Relaxed structures: amorphous SiO2/HfO2 with an oxide layer of 75% Ga and 25% Sr

Each slab has the added oxide between SiO2 below and HfO2 above. Learned potentials melted, quenched and relaxed it. DFT then relaxed only its middle, for up to 12 steps.

A slab (Ga6Hf24O107Si24Sr2), relaxed in r2SCAN:
163
Lattice="10.5 0 0 0 10.5 0 0 0 29" pbc="T T F"
O 5.556 5.339 5.436
O 2.915 6.08 5.463
O 3.831 10.454 5.476
O 4.749 7.971 5.557
O 6.627 9.704 5.58
O 1.243 9.675 5.71
Si 4.431 6.442 5.942
O 7.293 3.114 5.988
O 9.223 9.119 5.978
Si 5.069 9.499 6.015
O 1.045 4.351 6.097
O 0.517 7.113 6.095
Si 2.395 0.167 6.274
O 1.891 1.73 6.329
O 9.864 2.401 6.4
Si 6.113 4.17 6.435
Si 1.555 5.878 6.352
Si 0.204 8.68 6.487
Si 7.862 9.688 6.656
Si 0.844 2.901 6.833
O 4.822 3.277 6.907
Si 8.362 2.306 6.966
O 8.015 0.734 7.145
O 4.457 6.346 7.556
O 5.171 9.845 7.614
O 6.718 4.893 7.773
O 2.683 10.059 7.761
O 1.917 5.953 7.934
O 7.599 8.615 7.871
O 0.293 8.938 8.094
O 8.348 3.036 8.437
O 0.941 3.118 8.447
Si 4.509 2.993 8.486
Si 3.371 5.82 8.618
Si 4.021 10.445 8.596
O 3.85 1.557 8.685
Si 7.117 3.914 9.017
O 3.652 4.265 9.036
O 5.896 2.889 9.31
Si 7.632 8.227 9.415
O 9.111 7.664 9.699
Si 10.474 8.54 9.651
O 3.533 6.796 9.885
O 6.561 7.152 9.941
O 4.263 9.816 10.031
Si 0.87 3.162 10.053
O 7.452 9.547 10.318
O 7.311 4.713 10.389
O 0.96 7.511 10.431
O 10.303 9.973 10.427
O 10.082 2.24 10.474
O 0.815 4.734 10.475
O 2.119 2.41 10.778
Si 6.668 6.025 11.116
Si 10.029 0.839 11.292
Si 0.94 6.123 11.327
Si 3.796 6.785 11.489
Si 4.358 9.872 11.634
O 5.143 5.881 11.681
O 8.482 0.772 11.912
Si 7.474 9.949 11.87
O 2.407 6.163 12.085
O 4.073 8.312 12.107
O 5.878 10.284 12.148
O 3.274 0.432 12.169
Si 2.174 1.657 12.239
O 7.656 6.395 12.31
O 0.703 0.922 12.412
O 10.249 6.118 12.397
O 8.03 9.009 13.024
Si 8.856 5.591 13.132
O 8.533 4.066 13.194
O 2.48 2.743 13.352
Sr 7.01 2.283 13.569
O 3.909 5.379 14.333
Ga 2.55 4.239 14.436
Ga 9.042 8.311 14.352
O 5.047 0.933 14.459
O 8.973 6.455 14.569
O 0.334 8.403 14.825
O 0.885 4.781 15.018
Sr 4.955 9.109 15.115
O 0.182 1.055 15.475
Ga 4.411 2.093 15.598
O 5.802 3.54 15.594
O 6.281 6.701 15.572
Ga 5.103 5.318 15.67
Ga 0.646 6.552 15.701
O 7.542 1.274 15.78
Ga 1.044 9.929 15.808
O 8.125 8.716 15.928
O 2.882 3.141 15.991
O 8.979 3.86 16.004
Hf 0.203 2.986 16.189
O 2.797 10.18 16.181
O 2.261 7.166 16.32
Hf 7.884 6.657 16.765
Hf 8.636 10.492 16.834
Hf 7.407 3.026 16.851
O 9.98 6.297 17.193
O 10.442 9.549 17.336
O 4.516 1.822 17.441
O 4.443 5.559 17.469
O 9.429 1.889 17.553
O 7.103 4.972 17.642
O 4.762 8.877 17.579
O 1.108 3.903 17.79
Hf 3.249 7.288 17.985
Hf 3.466 0.142 18.11
Hf 3.111 3.26 18.139
O 7.507 10.187 18.395
O 7.09 7.319 18.481
O 2.279 1.609 18.707
O 7.15 2.615 18.771
O 2.272 8.995 18.779
Hf 0.265 5.45 19.011
O 2.082 6.085 18.998
Hf 5.753 5.454 19.116
Hf 6.054 8.992 19.18
Hf 0.354 9.04 19.261
Hf 8.843 2.01 19.427
O 4.456 3.953 19.568
O 9.691 3.788 19.724
O 4.756 7.179 19.658
O 10.017 7.276 19.686
O 4.713 10.456 19.687
O 9.824 0.187 19.771
O 0.706 1.957 21.371
O 5.956 1.957 21.369
O 0.707 5.458 21.373
O 5.957 5.459 21.37
O 0.71 8.952 21.375
O 5.958 8.955 21.371
O 3.43 1.965 21.564
O 8.679 1.956 21.563
O 3.428 5.468 21.567
O 8.68 5.46 21.567
O 3.43 8.963 21.566
O 8.681 8.957 21.566
Hf 4.545 0.213 21.852
Hf 9.795 0.208 21.853
Hf 4.545 3.716 21.852
Hf 9.795 3.709 21.853
Hf 4.547 7.214 21.855
Hf 9.799 7.209 21.858
Hf 1.959 1.964 22.955
Hf 7.207 1.957 22.953
Hf 1.959 5.464 22.959
Hf 7.21 5.458 22.956
Hf 1.962 8.961 22.959
Hf 7.211 8.957 22.956
O 0.664 0.213 23.328
O 5.912 0.211 23.327
O 0.663 3.714 23.328
O 5.913 3.712 23.327
O 0.668 7.208 23.334
O 5.918 7.209 23.329
O 3.105 0.215 23.377
O 8.355 0.207 23.378
O 3.106 3.715 23.379
O 8.355 3.706 23.376
O 3.111 7.216 23.386
O 8.36 7.209 23.384

A slab (Ga6Hf24O107Si24Sr2), relaxed in r2SCAN:
163
Lattice="10.5 0 0 0 10.5 0 0 0 29" pbc="T T F"
O 7.792 6.409 5.453
O 9.318 0.576 5.566
O 4.4 3.028 5.643
O 6.5 4.325 5.606
O 5.131 6.697 5.561
O 0.735 9.336 5.59
O 9.634 3.344 5.737
O 1.735 3.892 5.828
O 2.828 7.731 5.85
O 7.236 1.981 5.891
O 10.344 5.91 5.944
Si 6.416 5.857 6.027
Si 8.843 1.992 6.227
Si 5.953 2.95 6.208
O 9.013 8.357 6.206
Si 0.259 4.372 6.347
Si 9.833 9.723 6.303
Si 9.035 6.769 6.408
Si 2.049 9.017 6.448
Si 3.193 3.701 6.556
O 2.794 10.474 6.555
Si 3.943 6.858 6.663
O 3.531 5.275 7.037
O 3.059 2.506 7.678
O 6.294 5.914 7.657
O 9.304 1.963 7.796
O 5.747 2.725 7.797
Si 2.815 0.906 7.908
O 4.352 7.884 7.9
O 1.593 8.544 7.93
O 9.842 10.011 7.903
O 0.318 4.396 7.975
O 8.743 6.346 7.981
Si 10.226 0.905 8.63
O 1.346 0.961 8.599
O 3.918 0.04 8.793
Si 7.461 5.685 8.759
O 7.516 4.09 9.076
Si 4.252 8.963 9.139
Si 6.37 2.978 9.234
O 1.464 6.332 9.362
Si 1.599 7.94 9.423
Si 0.652 4.937 9.51
O 5.668 9.035 9.896
O 6.96 1.706 10.038
O 5.127 3.585 10.041
O 9.778 0.982 10.141
O 6.871 6.382 10.081
O 3.029 8.386 10.069
O 1.569 3.783 10.195
O 0.36 8.574 10.229
O 9.979 5.248 10.678
O 8.236 8.926 10.694
Si 6.671 9.04 11.159
Si 9.715 8.768 11.337
Si 4.948 3.593 11.637
Si 10.008 1.105 11.729
Si 7.053 1.486 11.66
Si 1.898 3.204 11.681
Si 6.483 6.194 11.672
O 0.923 1.887 11.948
O 3.496 2.907 11.862
O 5.255 5.161 12.024
O 6.564 10.46 11.958
Si 9.415 5.822 12.133
O 6.269 7.76 12.1
O 8.575 1.741 12.207
O 7.833 5.516 12.226
O 6.059 2.599 12.325
O 9.706 7.441 12.276
O 10.102 10.059 12.265
O 1.637 4.243 12.846
O 9.892 5.361 13.603
Ga 0.419 3.977 14.149
O 10.252 2.324 14.463
O 6.115 6.376 14.611
O 2.424 6.646 14.797
Sr 10.036 7.39 15.162
Ga 6.268 4.864 15.529
Sr 1.679 1.212 15.632
Ga 8.845 2.345 15.606
Ga 2.977 5.13 15.559
Ga 6.142 7.908 15.564
Ga 2.868 8.203 15.58
O 7.868 8.509 15.607
O 4.542 8.953 15.612
O 7.847 3.906 15.723
O 1.406 4.111 15.689
O 4.535 4.147 15.708
O 1.335 9.207 15.653
O 8.072 0.783 15.764
Hf 8.27 9.869 17.067
O 10.237 0.284 17.285
O 9.753 2.822 17.389
O 6.335 5.232 17.441
O 5.913 7.773 17.439
O 2.846 0.046 17.51
O 2.84 5.294 17.481
O 9.787 5.389 17.473
O 2.805 7.979 17.537
O 9.864 8.214 17.528
O 2.771 2.748 17.582
O 6.295 10.364 17.566
O 6.286 2.757 17.742
Hf 1.007 4.179 17.849
Hf 4.57 3.984 17.945
Hf 8.061 4.095 17.922
Hf 1.095 9.348 17.885
Hf 4.583 9.35 17.875
O 8.237 0.324 19.006
Hf 6.402 1.299 19.092
Hf 2.849 1.409 19.12
Hf 9.903 1.452 19.055
Hf 2.837 6.666 19.113
Hf 6.345 6.723 19.083
Hf 9.72 6.823 19.051
O 4.585 0.308 19.345
O 4.581 5.522 19.295
O 8.041 5.532 19.311
O 1.067 5.602 19.263
O 1.099 0.295 19.394
O 8.159 2.81 19.533
O 0.988 2.886 19.471
O 8.002 8.009 19.51
O 1.078 8.082 19.525
O 4.53 8.094 19.544
O 4.474 2.808 19.579
O 2.803 1.677 21.209
O 6.304 1.678 21.21
O 9.806 1.676 21.209
O 2.806 6.929 21.201
O 6.307 6.928 21.202
O 9.805 6.928 21.201
O 2.802 4.203 21.396
O 6.304 4.205 21.398
O 9.806 4.203 21.399
O 2.81 9.456 21.398
O 6.308 9.457 21.395
O 9.805 9.455 21.398
Hf 1.054 3.086 21.691
Hf 4.553 3.089 21.688
Hf 8.054 3.088 21.69
Hf 1.058 8.34 21.681
Hf 4.559 8.34 21.682
Hf 8.056 8.339 21.684
Hf 2.808 0.423 22.791
Hf 6.307 0.424 22.792
Hf 9.806 0.423 22.792
Hf 2.804 5.676 22.784
Hf 6.305 5.676 22.786
Hf 9.807 5.675 22.786
O 1.053 1.716 23.167
O 4.551 1.72 23.164
O 8.057 1.718 23.164
O 1.056 4.526 23.216
O 4.553 4.53 23.21
O 8.054 4.528 23.213
O 1.054 6.968 23.154
O 4.556 6.971 23.156
O 8.058 6.969 23.158
O 1.058 9.774 23.211
O 4.56 9.777 23.213
O 8.054 9.775 23.216

A slab (Ga6Hf24O107Si24Sr2), relaxed in r2SCAN:
163
Lattice="10.5 0 0 0 10.5 0 0 0 29" pbc="T T F"
O 3.676 7.601 5.405
O 3.082 10.198 5.538
O 5.307 5.463 5.62
O 2.122 2.226 5.701
O 2.661 4.949 5.695
O 0.123 4.007 5.896
O 5.762 9.239 5.912
Si 3.829 6.07 6.002
O 0.396 0.261 6.129
O 7.292 7.121 6.145
Si 4.127 9.036 6.084
O 7.866 4.524 6.154
O 8.358 9.813 6.208
Si 1.979 0.696 6.277
O 8.884 2.026 6.255
Si 1.704 3.715 6.258
Si 6.698 5.622 6.501
Si 9.169 3.607 6.579
Si 7.172 8.71 6.577
Si 9.377 0.523 6.707
O 3.804 6.419 7.585
O 4.008 9.13 7.7
O 2.336 0.606 7.872
O 1.901 3.538 7.861
O 6.119 5.39 8.053
O 9.402 3.874 8.164
O 7.287 8.563 8.211
O 9.405 0.626 8.334
O 8.967 6.445 8.448
Si 3.455 10.267 8.696
Si 4.685 5.792 8.776
Si 9.754 5.168 9.069
O 0.86 5.498 9.121
Si 8.414 7.812 9.122
O 4.608 0.813 9.219
Si 2.026 4.318 9.269
O 3.602 4.706 9.407
O 9.639 8.818 9.505
Si 9.623 10.437 9.764
O 2.882 9.425 9.923
O 5.004 6.701 10.084
O 9.148 4.942 10.534
O 7.645 7.533 10.484
O 0.42 0.365 10.6
O 1.635 3.406 10.585
O 8.379 0.428 10.658
Si 5.008 1.01 10.79
O 5.78 2.412 10.9
Ga 1.975 10.277 11.15
O 6.311 4.766 11.29
O 5.94 10.282 11.298
Si 5.432 6.086 11.531
Si 7.407 0.171 11.908
O 3.641 0.887 11.853
Si 6.609 3.281 12.086
Si 7.683 7.671 12.071
Si 1.327 3.514 12.195
Si 9.186 5.02 12.161
O 0.267 4.708 12.436
O 4.156 5.703 12.453
O 8.887 6.649 12.539
O 6.199 7.197 12.485
O 8.115 3.875 12.645
O 7.988 9.215 12.569
O 7.203 1.548 12.747
O 2.205 9.575 12.835
O 0.674 2.184 12.912
O 2.727 3.658 12.981
O 5.412 3.433 13.277
Si 3.338 0.13 13.395
Si 4.081 4.413 13.429
Sr 0.196 8.36 13.715
O 4.688 10.175 14.097
O 2.496 1.107 14.406
Si 0.898 1.53 14.405
O 1.689 6.428 14.478
O 10.395 0.253 14.602
O 9.515 5.239 14.644
Sr 5.934 1.738 15.001
O 4.079 4.778 14.99
O 7.319 10.181 15.21
O 7.135 7.385 15.35
Hf 5.867 8.863 15.396
Ga 3.193 6.292 15.477
O 8.203 2.117 15.57
O 0.532 2.573 15.632
Ga 0.349 6.059 15.644
Ga 8.884 0.382 15.742
O 4.141 7.826 15.729
Hf 9.214 3.764 15.837
O 10.433 7.808 16.039
Ga 7.458 6.641 16.926
O 0.101 4.844 17.096
O 7.986 4.824 17.071
O 5.399 1.35 17.335
O 2.644 6.442 17.262
O 5.539 9.284 17.339
O 9.486 10.219 17.4
O 2.383 1.395 17.545
O 2.496 3.921 17.704
Hf 0.866 2.777 17.826
O 5.685 3.864 17.839
O 2.097 9.023 17.834
O 9.257 2.773 17.934
O 5.873 6.748 17.869
Hf 3.961 7.997 17.886
Hf 0.077 8.332 17.957
Hf 4.043 2.6 18.116
Ga 7.379 3.184 18.196
O 8.8 7.097 18.157
Hf 9.469 5.335 18.939
Hf 5.781 0.112 18.983
Hf 2.266 5.467 19.048
Hf 2.227 0.117 19.133
O 0.58 6.685 19.097
Hf 9.117 0.592 19.229
O 7.317 1.61 19.152
Hf 5.553 5.371 19.223
O 0.561 1.435 19.302
O 3.909 6.647 19.44
O 4.069 9.353 19.517
O 4.029 1.324 19.568
O 0.59 4.142 19.558
O 7.565 4.512 19.601
O 0.326 9.505 19.627
O 7.56 9.658 19.578
O 3.967 4.122 19.661
O 2.262 0.129 21.259
O 5.762 0.132 21.253
O 9.253 0.131 21.255
O 2.264 5.381 21.263
O 5.767 5.383 21.265
O 9.256 5.382 21.267
O 2.267 2.852 21.452
O 5.763 2.855 21.457
O 9.262 2.855 21.455
O 2.265 8.102 21.454
O 5.768 8.101 21.457
O 9.264 8.101 21.454
Hf 0.515 3.968 21.744
Hf 4.015 3.968 21.745
Hf 7.513 3.971 21.748
Hf 0.514 9.216 21.74
Hf 4.017 9.216 21.738
Hf 7.515 9.217 21.738
Hf 2.264 1.379 22.842
Hf 5.763 1.377 22.841
Hf 9.261 1.381 22.841
Hf 2.266 6.631 22.846
Hf 5.767 6.63 22.851
Hf 9.264 6.632 22.85
O 0.507 0.084 23.211
O 4.017 0.081 23.211
O 7.51 0.084 23.213
O 0.516 5.334 23.218
O 4.015 5.334 23.22
O 7.512 5.335 23.229
O 0.515 2.525 23.264
O 4.012 2.524 23.271
O 7.513 2.526 23.271
O 0.515 7.777 23.269
O 4.016 7.776 23.269
O 7.518 7.779 23.273

A slab (Ga6Hf24O107Si24Sr2), relaxed in r2SCAN:
163
Lattice="10.5 0 0 0 10.5 0 0 0 29" pbc="T T F"
O 2.317 4.683 5.314
O 4.77 3.497 5.508
O 10.159 4.002 5.477
O 4.715 6.122 5.585
O 7.372 3.883 5.866
Si 3.841 4.795 5.907
O 1.594 2.268 6.088
Si 1.159 3.825 6.103
O 6.919 7.622 6.119
O 6.469 1.469 6.34
Si 6.066 3.047 6.391
Si 8.874 3.632 6.428
O 2.811 0.039 6.46
O 8.157 9.908 6.461
Si 5.41 7.195 6.595
O 8.982 2.022 6.722
O 4.389 8.449 6.663
O 9.612 7.793 6.875
Si 7.846 0.887 7.017
Si 8.081 8.376 7.002
Si 2.26 1.358 7.237
Si 3.17 9.232 7.354
O 3.602 4.779 7.506
O 1.856 8.238 7.52
O 1.033 4.197 7.689
O 8.996 4.578 7.751
O 3.384 2.216 8.049
O 5.712 3.369 7.963
Si 0.318 7.854 7.996
O 5.585 6.609 8.11
O 1.217 0.791 8.339
Si 4.162 3.597 8.448
O 7.768 0.681 8.603
Si 10.361 4.846 8.604
O 7.567 8.204 8.562
O 3.718 9.927 8.73
O 0.245 6.421 8.769
O 10.392 9.069 8.972
Si 6.592 7.116 9.293
Si 0.511 10.487 9.533
O 4.117 3.987 9.992
O 7.513 5.986 10.001
Si 8.214 1.072 10.084
O 10.377 4.248 10.11
O 9.743 0.571 10.291
O 8.318 2.671 10.253
Si 3.326 9.947 10.306
O 5.707 7.721 10.494
O 1.747 10.274 10.549
O 3.334 8.429 10.846
O 4.404 0.325 11.083
O 7.128 0.401 11.059
Si 9.376 3.471 11.189
Si 4.739 3.826 11.513
Sr 1.078 7.204 11.502
O 5.665 2.495 11.557
Si 7.344 5.608 11.606
Si 4.599 7.77 11.679
Si 5.76 0.925 11.777
O 5.877 4.963 11.773
O 8.57 4.616 11.976
O 10.071 2.492 12.234
O 3.78 6.533 12.284
O 3.524 3.779 12.516
O 7.496 6.88 12.533
O 5.159 8.666 12.885
O 0.638 0.24 13.112
O 10.038 8.234 13.239
O 5.899 0.536 13.327
O 1.22 5.742 13.297
O 2.063 8.517 13.502
Si 0.054 1.701 13.606
Ga 8.387 7.662 13.903
Si 0.672 9.286 13.862
Si 5.888 9.56 14.043
Ga 2.768 3.376 14.114
Hf 2.978 6.749 14.137
O 1.136 2.657 14.252
O 7.34 9.011 14.476
O 9.399 1.334 14.672
Ga 0.236 5.893 14.796
O 3.83 2.185 14.9
O 8.95 6.329 15.123
O 3.018 4.901 15.18
O 4.548 7.174 15.191
O 5.015 9.786 15.418
O 0.405 9.523 15.463
O 1.481 7.057 15.737
Hf 4.216 1.017 16.288
Hf 9.468 0.348 16.441
O 0.317 4.885 16.389
Sr 5.461 4.761 16.467
Ga 2.141 5.449 16.83
Ga 9.092 5.469 16.886
Hf 4.699 8.214 16.911
O 5.585 2.284 16.989
Ga 1.189 8.524 17.01
O 7.7 0.369 17.203
O 6.379 7.037 17.15
O 2.901 9.143 17.232
O 10.331 1.705 17.441
O 7.982 4.196 17.52
O 3.486 6.529 17.537
O 2.73 1.209 17.614
O 2.772 3.939 17.815
O 10.148 9.378 17.882
O 8.871 6.79 18.131
O 5.053 10.369 18.091
Hf 1.268 2.652 18.322
Hf 6.489 1.268 18.424
O 1.073 7.323 18.572
O 5.4 5.078 19.023
O 0.025 3.934 19.13
Hf 6.645 6.94 19.082
O 4.894 7.957 19.082
Hf 9.674 8.055 19.305
Hf 3.477 0.366 19.359
Hf 8.627 3.847 19.45
Hf 2.997 7.282 19.412
O 4.827 1.981 19.589
Hf 4.008 3.884 19.566
O 7.69 2.137 19.824
O 7.765 8.587 19.772
O 2.256 2.025 19.957
O 2.671 5.422 20.049
O 2.486 9.193 20.002
O 7.751 5.513 20.069
O 3.758 0.269 21.616
O 9.009 0.262 21.624
O 3.756 3.771 21.62
O 9.007 3.768 21.623
O 3.751 7.278 21.618
O 9.004 7.267 21.622
O 1.232 0.27 21.811
O 6.483 0.269 21.817
O 1.231 3.771 21.812
O 6.483 3.769 21.817
O 1.227 7.271 21.812
O 6.478 7.269 21.814
Hf 2.348 2.02 22.101
Hf 7.598 2.018 22.11
Hf 2.345 5.523 22.102
Hf 7.595 5.521 22.108
Hf 2.347 9.021 22.1
Hf 7.597 9.019 22.107
Hf 5.011 0.268 23.201
Hf 10.266 0.266 23.203
Hf 5.011 3.768 23.204
Hf 10.263 3.768 23.205
Hf 5.008 7.27 23.202
Hf 10.261 7.269 23.204
O 0.912 2.018 23.625
O 3.72 2.021 23.573
O 6.16 2.018 23.63
O 8.972 2.021 23.579
O 0.91 5.52 23.627
O 3.716 5.524 23.573
O 6.157 5.52 23.63
O 8.97 5.521 23.578
O 0.912 9.019 23.627
O 3.719 9.025 23.574
O 6.159 9.017 23.63
O 8.97 9.018 23.58

A slab (Ga6Hf24O107Si24Sr2), relaxed in r2SCAN:
163
Lattice="10.5 0 0 0 10.5 0 0 0 29" pbc="T T F"
O 1.498 8.148 5.336
O 9.318 9.075 5.438
O 4.139 8.991 5.465
O 6.758 9.815 5.705
O 3.448 6.298 5.755
Si 2.994 7.885 5.939
Si 0.307 8.926 6.127
O 0.81 10.486 6.23
Si 5.265 9.789 6.391
Si 8.231 9.89 6.364
O 5.073 0.924 6.566
O 8.931 0.849 6.755
O 4.364 3.748 6.796
O 0.397 2.699 7.008
Si 3.603 5.219 7.016
Si 0.012 1.104 7.118
Si 4.455 2.186 7.403
O 2.082 4.79 7.447
O 2.825 8.132 7.546
O 10.45 8.149 7.545
O 2.952 1.601 7.601
O 5.263 8.869 7.769
O 8.076 9.159 7.797
Si 1.056 3.74 8.117
O 4.382 6.175 8.124
O 8.307 6.559 8.216
Si 4.171 7.804 8.405
Si 9.045 8.014 8.375
O 0.596 0.721 8.616
O 5.297 2.321 8.802
Si 2.056 1.378 8.934
O 6.665 4.502 8.917
O 10.365 4.466 8.923
O 1.803 2.939 9.324
Si 7.545 5.769 9.423
Si 5.938 3.372 9.812
O 4.031 8.208 9.901
O 9.388 8.223 9.941
O 2.708 0.719 10.279
O 6.527 6.718 10.26
Si 10.01 4.391 10.485
O 8.623 5.23 10.519
O 7.048 2.55 10.625
O 9.698 2.815 10.85
O 4.833 3.915 10.898
O 0.64 5.075 11.422
Si 9.227 8.357 11.537
Si 8.309 2.432 11.591
Ga 3.67 8.196 11.616
Si 6.543 7.126 11.841
O 2.071 7.384 11.817
Si 2.965 0.682 11.891
O 7.655 8.315 11.92
O 9.977 9.733 11.991
O 8.105 0.997 12.302
Si 0.91 6.431 12.309
O 9.973 7.171 12.345
O 3.843 1.964 12.433
Si 4.412 3.497 12.417
O 3.712 9.861 12.395
O 5.101 7.441 12.483
O 7.127 5.875 12.681
O 1.559 0.679 12.761
O 8.295 3.506 12.791
O 3.264 4.416 13.106
Si 0.34 10.235 13.249
O 5.739 3.711 13.349
Si 7.188 4.48 13.409
O 1.338 5.955 13.843
Si 8.194 0.615 13.865
O 0.916 3.327 13.906
O 9.88 0.849 14.173
Si 1.991 4.478 14.152
O 0.651 9.045 14.244
O 7.908 9.589 14.201
O 7.245 1.492 14.803
O 7.821 4.602 14.92
O 6.314 6.879 15.117
Ga 0.259 2.292 15.204
Sr 3.82 6.981 15.264
Sr 3.713 0.432 15.698
O 2.563 4.568 15.678
Hf 7.291 8.51 15.721
Ga 7.513 2.881 15.877
Ga 0.558 8.434 15.968
Ga 6.851 5.565 16.245
O 2.366 8.854 16.169
O 5.569 9.305 16.195
O 1.674 1.97 16.323
O 9.385 2.846 16.291
O 5.924 3.881 16.292
O 9.276 8.412 16.443
Hf 2.391 3.505 17.496
O 0.949 7.195 17.59
O 6.976 7.263 17.554
O 4.104 2.228 17.688
O 7.377 2.296 17.835
O 7.682 4.902 17.855
O 4.005 7.492 17.878
O 0.549 4.402 17.962
O 4.003 4.781 17.967
O 0.45 9.846 18.016
O 7.552 9.823 17.972
O 3.912 10.081 18.056
Hf 9.228 3.584 18.221
Hf 5.627 3.492 18.273
Hf 2.299 8.683 18.256
Hf 5.608 8.789 18.26
Ga 9.254 8.912 18.303
O 2.036 2.05 19.14
Hf 0.615 6.067 19.32
O 9.261 7.331 19.283
Hf 7.464 0.848 19.387
Hf 3.889 1.024 19.425
O 9.403 1.996 19.373
Hf 7.488 6.292 19.421
Hf 0.531 0.751 19.492
Hf 3.964 6.146 19.467
O 5.698 2.036 19.706
O 5.813 4.828 19.846
O 2.237 7.339 19.771
O 5.761 7.371 19.769
O 2.269 4.838 19.877
O 9.247 4.851 19.881
O 2.243 10.085 19.933
O 5.768 10.087 19.867
O 9.204 10.067 19.929
O 3.991 0.729 21.546
O 0.507 5.985 21.546
O 4.007 5.981 21.549
O 0.506 0.736 21.551
O 7.511 0.731 21.551
O 7.489 5.984 21.551
O 0.501 3.462 21.749
O 4 3.452 21.733
O 7.496 3.458 21.739
O 0.506 8.708 21.738
O 4.004 8.704 21.74
O 7.507 8.708 21.748
Hf 2.254 4.575 22.03
Hf 5.746 4.578 22.034
Hf 9.248 4.573 22.031
Hf 2.255 9.826 22.032
Hf 5.754 9.819 22.03
Hf 9.258 9.827 22.038
Hf 0.502 1.99 23.135
Hf 3.998 1.989 23.127
Hf 7.499 1.992 23.129
Hf 0.506 7.242 23.129
Hf 4.003 7.238 23.133
Hf 7.502 7.237 23.135
O 2.25 0.698 23.507
O 5.748 0.697 23.494
O 9.256 0.699 23.509
O 2.255 5.948 23.501
O 5.748 5.946 23.512
O 9.251 5.948 23.497
O 2.255 3.14 23.558
O 5.746 3.138 23.558
O 9.244 3.139 23.557
O 2.253 8.39 23.559
O 5.753 8.388 23.56
O 9.258 8.388 23.561

A slab (Ga6Hf24O107Si24Sr2), relaxed in r2SCAN:
163
Lattice="10.5 0 0 0 10.5 0 0 0 29" pbc="T T F"
O 9.98 6.447 5.383
O 8.835 9.25 5.404
O 1.002 4.284 5.729
O 8.344 1.584 5.811
Si 9.176 7.733 6.022
O 3.7 4.014 6.147
O 8.813 4.104 6.125
O 4.013 0.08 6.185
Si 10.143 5.045 6.224
O 7.734 7.048 6.214
O 5.351 8.254 6.178
Si 8.335 0.041 6.333
O 2.123 1.965 6.25
O 6.27 3.27 6.395
Si 7.845 2.907 6.646
Si 2.203 3.553 6.555
O 1.362 9.98 6.609
O 6.756 10.362 6.672
Si 2.582 0.539 6.837
O 5.545 5.747 6.765
Si 5.262 9.753 6.801
Si 6.294 7.138 6.895
Si 5.084 4.227 6.963
O 10.095 8.07 7.318
O 9.394 0.018 7.588
Si 0.196 9.522 7.674
O 10.331 5.324 7.826
O 1.98 3.914 8.143
O 7.871 2.614 8.261
O 2.798 0.661 8.437
O 6.611 7.559 8.442
O 4.989 9.603 8.388
O 4.756 4.007 8.533
Si 0.583 4.335 8.873
O 10.26 2.956 9.045
O 0.914 9.46 9.123
Si 5.92 8.696 9.436
Si 8.79 2.524 9.573
Si 2.127 10.455 9.786
Si 4.728 4.35 10.063
O 7.265 9.391 10.126
O 8.646 1.067 10.214
O 0.8 5.16 10.228
O 3.475 5.309 10.329
O 6.136 4.984 10.549
O 4.641 2.846 10.641
O 5.183 7.941 10.646
O 1.9 1.281 10.739
O 8.31 3.586 10.674
O 2.798 9.351 10.709
Sr 8.802 7.287 10.807
Si 7.678 0.158 11.16
Si 2.126 5.207 11.23
O 6.221 0.823 11.462
Si 7.177 4.282 11.6
Si 5.318 2.088 11.893
O 2.221 3.71 11.875
O 1.913 6.563 12.04
Si 2.413 2.107 12.057
Ga 2.421 8.32 12.183
O 7.962 5.442 12.333
Si 5.212 7.72 12.299
O 8.551 10.241 12.419
O 6.37 3.187 12.52
O 3.93 1.634 12.616
O 4.739 6.193 12.691
O 6.746 7.926 12.754
O 9.456 7.518 12.983
O 4.082 8.682 12.963
O 1.538 1.627 13.313
O 1.185 8.989 13.416
Ga 7.78 6.694 13.687
O 0.29 3.864 14.125
Si 10.481 8.092 14.085
Ga 8.814 0.142 14.231
Si 4.609 5.696 14.26
O 4.029 4.201 14.366
Si 0.711 2.371 14.541
O 6.192 5.859 14.741
O 10.015 1.346 14.817
O 7.18 0.459 14.87
O 0.701 6.923 14.945
Sr 3.033 10.236 14.864
O 3.641 6.697 15.072
O 9.517 9.024 15.117
O 8.729 6.126 15.166
Ga 10.351 5.09 15.399
O 4.53 1.387 15.682
Ga 3.67 3.016 15.69
O 1.859 2.394 15.754
Ga 6.331 1.606 15.889
O 6.045 3.489 16.228
O 8.946 3.867 16.25
Hf 7.354 5.104 16.304
Hf 2.232 6.92 16.423
O 1.305 5.007 16.627
O 2.633 8.856 16.882
Hf 9.114 8.528 17.269
O 7.326 6.785 17.457
O 3.591 3.399 17.567
O 6.977 1.615 17.713
O 0.08 1.912 17.71
O 0.048 7.137 17.672
O 3.538 6.662 17.908
Hf 1.495 3.359 17.995
O 10.227 9.854 17.956
Hf 8.849 2.845 18.07
Hf 5.499 3.197 18.311
O 7.345 4.341 18.341
O 7.706 9.364 18.386
O 10.056 4.309 18.684
Hf 3.353 8.891 18.83
O 5.014 9.967 18.83
Hf 6.904 6.23 19.313
Hf 6.719 0.22 19.374
Hf 0.357 0.635 19.371
O 5.281 4.829 19.423
O 1.857 4.851 19.359
Hf 0.178 6.113 19.355
O 2.028 10.137 19.386
Hf 3.55 5.763 19.642
O 8.803 1.591 19.72
O 1.621 2.237 19.699
O 5.483 1.972 19.794
O 8.797 6.874 19.805
O 5.238 7.335 19.805
O 1.957 7.358 19.818
O 0.062 3.768 21.394
O 3.56 3.767 21.397
O 7.065 3.771 21.399
O 0.067 9.017 21.406
O 3.576 9.02 21.405
O 7.071 9.022 21.409
O 0.067 1.243 21.588
O 3.567 1.244 21.595
O 7.067 1.248 21.601
O 0.067 6.496 21.592
O 3.567 6.497 21.592
O 7.066 6.498 21.599
Hf 1.816 2.362 21.879
Hf 5.316 2.362 21.885
Hf 8.818 2.363 21.882
Hf 1.817 7.613 21.887
Hf 5.318 7.614 21.891
Hf 8.818 7.616 21.892
Hf 0.064 5.026 22.977
Hf 3.563 5.027 22.978
Hf 7.065 5.028 22.983
Hf 0.069 10.281 22.984
Hf 3.568 10.279 22.986
Hf 7.068 10.28 22.99
O 1.813 3.737 23.347
O 1.815 0.93 23.41
O 5.315 0.93 23.415
O 8.822 0.931 23.412
O 5.314 3.737 23.352
O 8.816 3.739 23.351
O 1.815 6.177 23.408
O 5.312 6.176 23.414
O 8.818 6.178 23.412
O 1.82 8.988 23.356
O 5.319 8.99 23.361
O 8.819 8.989 23.364
